Relaxed surfaces of Ba6Ga7O16 (I-43d)

Miller indices refer to the conventional cell with roughly a = 13.1 Å. A slab's termination, or an adsorbate's site, needn't be the most stable one. Unless it was free, the lattice is the bulk crystal's, which may come from another functional.

A (100) slab with C added as an adsorbate (24 Ba, 1 C, 28 Ga and 64 O atoms), relaxed in RPBE with the first 86 atoms held:
117
Lattice="13.329 0 0 0 13.329 0 0 0 28.8835" pbc="T T F"
Ba 6.664 9.997 6.393
O 4.102 9.632 6.937
O 9.227 10.361 6.937
O 7.412 7.779 7.439
O 5.917 12.214 7.439
O 2.087 7.116 7.542
O 11.242 12.878 7.542
O 7.366 1.857 7.778
O 5.963 4.807 7.778
Ba 9.755 1.89 7.958
Ba 3.574 4.774 7.958
Ba 9.791 8.179 7.999
Ba 3.538 11.815 7.999
Ga 3.441 8.398 8.11
Ga 9.888 11.596 8.11
Ga 6.911 0.159 8.286
Ga 12.766 0.185 8.299
Ga 0.563 6.48 8.299
Ga 6.418 6.505 8.286
O 12.576 1.971 8.676
O 0.753 4.693 8.676
O 4.629 7.147 8.843
O 8.7 12.846 8.843
O 12.513 7.471 8.882
O 0.816 12.522 8.882
Ba 0 9.997 9.444
O 2.645 9.519 9.488
O 10.683 10.474 9.488
Ga 0 3.332 9.737
Ba 6.664 3.332 9.982
O 6.211 0.611 10.058
O 7.118 6.054 10.058
O 9.147 2.483 10.554
O 4.182 4.182 10.554
O 9.544 8.01 10.792
O 3.785 11.984 10.792
O 1.345 2.722 10.95
O 11.984 3.943 10.95
Ga 10.205 9.788 11.194
Ga 3.124 10.205 11.194
Ba 1.421 0 11.403
Ga 4.998 0 11.403
Ba 8.576 0 11.403
Ba 4.753 6.664 11.403
Ga 8.331 6.664 11.403
Ba 11.908 6.664 11.403
Ga 3.124 3.124 11.611
Ga 10.205 3.541 11.611
O 11.984 9.386 11.856
O 1.345 10.607 11.856
O 3.785 1.345 12.014
O 9.544 5.319 12.014
O 4.182 9.147 12.252
O 9.147 10.846 12.252
O 7.118 7.275 12.748
O 6.211 12.718 12.748
Ba 6.664 9.997 12.823
Ga 0 9.997 13.069
Ba 0 3.332 13.314
O 10.607 2.879 13.39
O 2.722 3.785 13.39
O 0.849 0.849 13.886
O 12.48 5.815 13.886
O 8.652 0.453 14.124
O 4.677 6.211 14.124
O 0.611 8.652 14.282
O 12.718 11.342 14.282
Ga 6.456 6.873 14.527
Ga 6.873 13.121 14.527
Ba 3.332 1.421 14.735
Ga 9.997 1.666 14.735
Ga 3.332 4.998 14.735
Ba 9.997 5.244 14.735
Ba 3.332 8.576 14.735
Ba 9.997 11.417 14.735
Ga 0.208 6.873 14.944
Ga 13.121 13.121 14.944
O 6.054 8.652 15.188
O 7.275 11.342 15.188
O 11.342 0.453 15.346
O 1.987 6.211 15.346
O 5.815 0.849 15.584
O 7.514 5.815 15.584
O 9.386 2.879 16.08
O 3.943 3.785 16.08
Ba 6.664 3.332 16.156
Ga 6.587 10.029 16.424
O 12.862 7.272 16.649
O 0.555 12.647 16.603
Ba 13.171 9.932 16.706
O 10.804 10.878 17.132
O 5.062 10.88 17.207
O 2.438 9.262 17.252
O 3.09 1.188 17.412
O 10.375 5.363 17.357
O 7.949 9.31 17.449
Ga 3.21 10.84 17.778
Ga 3.54 3.055 17.87
Ga 9.83 3.573 17.862
Ga 1.696 0.015 17.985
Ba 5.472 0.041 18.051
Ba 1.773 6.499 18.14
Ga 11.662 6.612 18.059
Ba 8.2 6.768 18.055
Ba 11.511 0.092 18.206
Ga 9.688 9.863 18.287
O 5.331 2.734 18.435
O 8.035 3.913 18.423
O 10.443 8.024 18.428
O 11.081 2.563 18.703
O 2.269 4.053 18.685
O 0.514 0.706 19.183
O 12.921 5.855 19.168
C 9.054 11.927 19.444
O 7.883 12.161 19.475
Ba 13.327 3.306 19.697
Ga 6.597 3.624 19.781

A (100) slab (24 Ba, 28 Ga and 64 O atoms), relaxed in RPBE with the first 84 atoms held:
116
Lattice="13.329 0 0 0 13.329 0 0 0 28.8835" pbc="T T F"
Ba 0 3.332 6.598
Ga 6.664 3.332 6.565
O 0.419 0.829 7.156
O 12.91 5.835 7.156
O 11.043 2.561 7.627
O 2.286 4.103 7.627
O 10.417 7.92 7.844
O 2.912 12.073 7.844
O 5.306 2.75 7.951
O 8.023 3.915 7.951
Ba 11.55 0.158 8.201
Ba 1.779 6.506 8.201
Ba 5.184 0.031 8.301
Ga 1.643 0.113 8.307
Ba 8.145 6.634 8.301
Ga 11.686 6.551 8.307
Ga 9.801 9.621 8.321
Ga 3.528 10.373 8.321
Ga 3.511 3.11 8.515
Ga 9.818 3.555 8.515
O 2.962 1.316 9.016
O 10.367 5.349 9.016
O 8.073 9.242 8.993
O 5.256 10.752 8.993
O 2.466 9.141 9.159
O 10.863 10.852 9.159
O 12.876 7.275 9.661
Ba 0 9.997 9.737
O 0.453 12.718 9.661
Ga 6.664 9.997 9.982
Ba 6.664 3.332 10.228
O 9.386 2.879 10.303
O 3.943 3.785 10.303
O 5.815 0.849 10.799
O 7.514 5.815 10.799
O 11.342 0.453 11.038
O 1.987 6.211 11.038
O 6.054 8.652 11.195
O 7.275 11.342 11.195
Ga 0.208 6.873 11.44
Ga 13.121 13.121 11.44
Ba 3.332 1.421 11.648
Ga 9.997 1.666 11.648
Ga 3.332 4.998 11.648
Ba 9.997 5.244 11.648
Ba 3.332 8.576 11.648
Ba 9.997 11.417 11.648
Ga 6.456 6.873 11.857
Ga 6.873 13.121 11.857
O 0.611 8.652 12.102
O 12.718 11.342 12.102
O 8.652 0.453 12.259
O 4.677 6.211 12.259
O 0.849 0.849 12.498
O 12.48 5.815 12.498
O 10.607 2.879 12.994
O 2.722 3.785 12.994
Ba 0 3.332 13.069
Ga 0 9.997 13.314
O 7.118 7.275 13.635
Ba 6.664 9.997 13.56
O 6.211 12.718 13.635
O 4.182 9.147 14.131
O 9.147 10.846 14.131
O 3.785 1.345 14.37
O 9.544 5.319 14.37
O 11.984 9.386 14.527
O 1.345 10.607 14.527
Ga 3.124 3.124 14.772
Ga 10.205 3.541 14.772
Ba 1.421 0 14.981
Ga 4.998 0 14.981
Ba 8.576 0 14.981
Ba 4.753 6.664 14.981
Ga 8.331 6.664 14.981
Ba 11.908 6.664 14.981
Ga 10.205 9.788 15.189
Ga 3.124 10.205 15.189
O 1.345 2.722 15.434
O 11.984 3.943 15.434
O 9.544 8.01 15.591
O 3.785 11.984 15.591
O 9.147 2.483 15.83
O 4.182 4.182 15.83
O 6.19 0.566 16.286
O 7.139 6.095 16.285
Ga -0.001 3.331 16.645
Ba 6.664 3.329 16.726
O 2.644 9.526 16.898
Ba 0.001 9.994 16.935
O 10.687 10.464 16.899
O 4.624 7.166 17.529
O 12.499 7.478 17.507
O 0.83 12.511 17.507
O 8.707 12.823 17.528
O 12.579 1.964 17.708
O 0.748 4.692 17.716
Ga 6.913 0.102 18.068
Ga 12.787 0.179 18.095
Ga 0.539 6.478 18.097
Ga 6.418 6.557 18.067
Ga 3.433 8.409 18.275
Ga 9.896 11.58 18.277
Ba 9.793 1.837 18.421
Ba 3.537 4.826 18.421
Ba 9.803 8.183 18.382
Ba 3.529 11.807 18.381
O 7.372 1.773 18.675
O 5.959 4.886 18.675
O 2.079 7.119 18.829
O 11.249 12.871 18.832
O 7.415 7.82 18.913
O 5.917 12.166 18.914
O 4.091 9.627 19.462
O 9.238 10.362 19.464
Ba 6.665 9.993 20.005
